Relaxed structures: Fm-3m AcH2(111) on Fm-3m LiCl(100)

7 cells of AcH2(111) on 8 of LiCl(100), with [1-21] along [011]; the film is strained by −0.5% and −1.6% in the plane and +0.8% along its normal. The learned potential PET-MAD placed the film on the substrate, for up to three pairs of terminations. DFT then relaxed up to 6 Å on each side of the interface, with the rest of the substrate held and the rest of the film rigid, and the same atoms of each slab alone.

The interface (28 Ac, 64 Cl, 56 H and 64 Li atoms), relaxed in r2SCAN+rVV10:
212
Lattice="-7.1879 0 0 -3.5939 -14.3757 0 0 0 46.08" pbc="T T F"
Cl -7.185 -10.784 7.078
Cl -3.591 -10.784 7.078
Cl -7.185 -7.19 7.078
Cl -3.591 -7.19 7.078
Cl -7.185 -3.596 7.078
Cl -3.591 -3.596 7.078
Cl -7.185 -0.003 7.078
Cl -3.591 -0.003 7.078
Li -8.982 -12.576 7.254
Li -5.388 -12.576 7.254
Li -8.982 -8.982 7.254
Li -5.388 -8.982 7.254
Li -5.388 -5.388 7.254
Li -1.794 -5.388 7.254
Li -5.388 -1.794 7.254
Li -1.794 -1.794 7.254
Li -10.773 -14.37 9.619
Li -7.179 -14.37 9.619
Li -7.179 -10.776 9.619
Li -3.585 -10.776 9.619
Li -7.179 -7.182 9.619
Li -3.585 -7.182 9.619
Li -7.179 -3.588 9.619
Li -3.585 -3.588 9.619
Cl -8.985 -12.581 9.684
Cl -5.391 -12.581 9.684
Cl -8.985 -8.987 9.684
Cl -5.391 -8.987 9.684
Cl -5.391 -5.393 9.684
Cl -1.797 -5.393 9.684
Cl -5.391 -1.799 9.684
Cl -1.797 -1.799 9.684
Li -8.985 -12.579 12.203
Li -5.391 -12.579 12.203
Cl -7.188 -10.782 12.203
Cl -3.594 -10.782 12.203
Li -8.985 -8.985 12.203
Li -5.391 -8.985 12.203
Cl -7.188 -7.188 12.203
Cl -3.594 -7.188 12.203
Li -5.391 -5.391 12.203
Li -1.797 -5.391 12.203
Cl -7.188 -3.594 12.203
Cl -3.594 -3.594 12.203
Li -5.391 -1.797 12.203
Li -1.797 -1.797 12.203
Cl -3.594 0 12.203
Cl 0 0 12.203
Cl -8.985 -12.579 14.744
Cl -5.391 -12.579 14.744
Li -7.188 -10.782 14.744
Li -3.594 -10.782 14.744
Cl -8.985 -8.985 14.744
Cl -5.391 -8.985 14.744
Li -7.188 -7.188 14.744
Li -3.594 -7.188 14.744
Cl -5.391 -5.391 14.744
Cl -1.797 -5.391 14.744
Li -7.188 -3.594 14.744
Li -3.594 -3.594 14.744
Cl -5.391 -1.797 14.744
Cl -1.797 -1.797 14.744
Li -3.594 0 14.744
Li 0 0 14.744
Li -8.985 -12.579 17.286
Li -5.391 -12.579 17.286
Cl -7.188 -10.782 17.286
Cl -3.594 -10.782 17.286
Li -8.985 -8.985 17.286
Li -5.391 -8.985 17.286
Cl -7.188 -7.188 17.286
Cl -3.594 -7.188 17.286
Li -5.391 -5.391 17.286
Li -1.797 -5.391 17.286
Cl -7.188 -3.594 17.286
Cl -3.594 -3.594 17.286
Li -5.391 -1.797 17.286
Li -1.797 -1.797 17.286
Cl -3.594 0 17.286
Cl 0 0 17.286
Cl -8.985 -12.579 19.827
Cl -5.391 -12.579 19.827
Li -7.188 -10.782 19.827
Li -3.594 -10.782 19.827
Cl -8.985 -8.985 19.827
Cl -5.391 -8.985 19.827
Li -7.188 -7.188 19.827
Li -3.594 -7.188 19.827
Cl -5.391 -5.391 19.827
Cl -1.797 -5.391 19.827
Li -7.188 -3.594 19.827
Li -3.594 -3.594 19.827
Cl -5.391 -1.797 19.827
Cl -1.797 -1.797 19.827
Li -3.594 0 19.827
Li 0 0 19.827
Li -5.441 -9.006 22.344
Li -5.439 -5.378 22.339
Cl -3.612 -14.354 22.397
Li -8.973 -12.577 22.399
Li -5.432 -12.628 22.388
Cl -7.187 -10.791 22.386
Cl -3.614 -10.764 22.372
Li -8.93 -8.979 22.398
Cl -7.172 -7.189 22.376
Cl -3.602 -7.188 22.357
Li -1.74 -5.397 22.402
Cl -7.183 -3.591 22.38
Cl -3.612 -3.613 22.364
Li -5.435 -1.752 22.38
Li -1.779 -1.8 22.4
Cl -3.614 -0.026 22.4
Li -3.618 -7.177 24.729
Li -3.541 -10.589 24.774
Li -3.563 -3.756 24.753
Cl -5.391 -5.364 24.95
Cl -5.476 -12.749 24.973
Cl -9.04 -12.362 24.97
Cl -5.398 -9.034 24.952
Cl -8.966 -8.888 24.988
Cl -1.771 -5.463 24.993
Cl -1.833 -2.013 24.965
Cl -5.47 -1.66 24.965
Li -10.685 -14.098 25.124
Li -7.105 -10.913 25.127
Li -7.131 -7.197 25.113
Li -7.113 -3.504 25.121
Li -3.498 -0.305 25.112
H -6.987 -11.196 27.132
H -6.971 -7.223 27.105
H -6.984 -3.256 27.126
H -3.401 -13.593 27.174
H -3.403 -0.875 27.183
H -3.373 -9.351 27.445
H -3.372 -5.142 27.472
Ac -2.145 -7.242 28.135
Ac -2.147 -3.083 28.144
Ac -5.728 -13.329 28.171
Ac -9.334 -11.396 28.151
Ac -5.709 -9.257 28.174
Ac -5.708 -5.206 28.174
Ac -5.723 -1.141 28.168
H -8.126 -13.443 28.929
H -8.151 -9.321 28.913
H -8.155 -5.158 28.91
H -0.941 -1.033 28.923
H -4.509 -11.307 28.963
H -4.497 -7.233 28.979
H -4.507 -3.162 28.965
H -5.727 -13.393 30.634
H -9.326 -11.344 30.61
H -5.719 -9.287 30.641
H -2.141 -7.238 30.591
H -5.718 -5.186 30.641
H -2.138 -3.134 30.602
H -5.727 -1.084 30.634
Ac -8.115 -13.402 31.499
Ac -4.518 -11.34 31.518
Ac -8.116 -9.293 31.494
Ac -4.518 -7.236 31.526
Ac -8.116 -5.183 31.494
Ac -4.516 -3.132 31.517
Ac -0.929 -1.072 31.497
H -10.499 -13.398 32.384
H -6.905 -11.344 32.384
H -3.311 -9.291 32.384
H -6.905 -7.237 32.384
H -3.311 -5.183 32.384
H -6.905 -3.13 32.384
H -3.311 -1.076 32.384
H -8.117 -13.395 34.069
H -4.523 -11.341 34.069
H -8.117 -9.287 34.069
H -4.523 -7.234 34.069
H -8.117 -5.18 34.069
H -4.523 -3.126 34.069
H -0.929 -1.072 34.069
Ac -10.497 -13.396 34.894
Ac -6.904 -11.342 34.894
Ac -3.309 -9.288 34.894
Ac -6.904 -7.234 34.894
Ac -3.309 -5.181 34.894
Ac -6.904 -3.127 34.894
Ac -3.309 -1.073 34.894
H -5.694 -13.395 35.785
H -9.288 -11.341 35.785
H -5.694 -9.288 35.785
H -2.1 -7.234 35.785
H -5.694 -5.18 35.785
H -2.1 -3.127 35.785
H -5.694 -1.073 35.785
H -10.505 -13.394 37.438
H -6.911 -11.34 37.438
H -3.317 -9.286 37.438
H -6.911 -7.233 37.438
H -3.317 -5.179 37.438
H -6.911 -3.125 37.438
H -3.317 -1.072 37.438
Ac -5.698 -13.393 38.266
Ac -9.292 -11.339 38.266
Ac -5.698 -9.286 38.266
Ac -2.104 -7.232 38.266
Ac -5.698 -5.178 38.266
Ac -2.104 -3.124 38.266
Ac -5.698 -1.071 38.266
H -8.09 -13.391 39.039
H -4.496 -11.338 39.039
H -8.09 -9.284 39.039
H -4.496 -7.23 39.039
H -8.09 -5.176 39.039
H -4.496 -3.123 39.039
H -0.902 -1.069 39.039

The strained slab of Fm-3m AcH2(111) alone (28 Ac and 56 H atoms), relaxed in r2SCAN+rVV10:
84
Lattice="-7.1879 0 0 -3.5939 -14.3757 0 0 0 25.6" pbc="T T F"
H -3.388 -13.409 6.798
H -6.982 -11.355 6.798
H -3.388 -9.302 6.798
H -6.982 -7.248 6.798
H -3.388 -5.194 6.798
H -6.982 -3.141 6.798
H -3.388 -1.087 6.798
Ac -5.776 -13.409 7.761
Ac -9.37 -11.356 7.761
Ac -5.776 -9.302 7.761
Ac -2.182 -7.248 7.761
Ac -5.776 -5.195 7.761
Ac -2.182 -3.141 7.761
Ac -5.776 -1.087 7.761
H -8.162 -13.41 8.527
H -4.568 -11.356 8.527
H -8.162 -9.303 8.527
H -4.568 -7.249 8.527
H -8.162 -5.195 8.527
H -4.568 -3.142 8.527
H -0.974 -1.088 8.527
H -5.76 -13.412 10.19
H -9.354 -11.359 10.19
H -5.76 -9.305 10.19
H -2.167 -7.251 10.19
H -5.76 -5.198 10.19
H -2.167 -3.144 10.19
H -5.76 -1.09 10.19
Ac -8.15 -13.412 11.08
Ac -4.556 -11.358 11.08
Ac -8.15 -9.305 11.08
Ac -4.556 -7.251 11.08
Ac -8.15 -5.197 11.08
Ac -4.556 -3.144 11.08
Ac -0.962 -1.09 11.08
H -10.53 -13.412 11.959
H -6.936 -11.358 11.959
H -3.342 -9.305 11.959
H -6.936 -7.251 11.959
H -3.342 -5.197 11.959
H -6.936 -3.144 11.959
H -3.342 -1.09 11.959
H -8.148 -13.409 13.644
H -4.554 -11.355 13.644
H -8.148 -9.301 13.644
H -4.554 -7.248 13.644
H -8.148 -5.194 13.644
H -4.554 -3.14 13.644
H -0.96 -1.087 13.644
Ac -10.529 -13.41 14.469
Ac -6.935 -11.356 14.469
Ac -3.341 -9.302 14.469
Ac -6.935 -7.249 14.469
Ac -3.341 -5.195 14.469
Ac -6.935 -3.141 14.469
Ac -3.341 -1.087 14.469
H -5.726 -13.409 15.36
H -9.319 -11.355 15.36
H -5.726 -9.302 15.36
H -2.132 -7.248 15.36
H -5.726 -5.194 15.36
H -2.132 -3.141 15.36
H -5.726 -1.087 15.36
H -10.536 -13.408 17.013
H -6.942 -11.354 17.013
H -3.348 -9.3 17.013
H -6.942 -7.247 17.013
H -3.348 -5.193 17.013
H -6.942 -3.139 17.013
H -3.348 -1.086 17.013
Ac -5.729 -13.407 17.841
Ac -9.323 -11.353 17.841
Ac -5.729 -9.3 17.841
Ac -2.135 -7.246 17.841
Ac -5.729 -5.192 17.841
Ac -2.135 -3.139 17.841
Ac -5.729 -1.085 17.841
H -8.121 -13.405 18.614
H -4.527 -11.352 18.614
H -8.121 -9.298 18.614
H -4.527 -7.244 18.614
H -8.121 -5.191 18.614
H -4.527 -3.137 18.614
H -0.933 -1.083 18.614
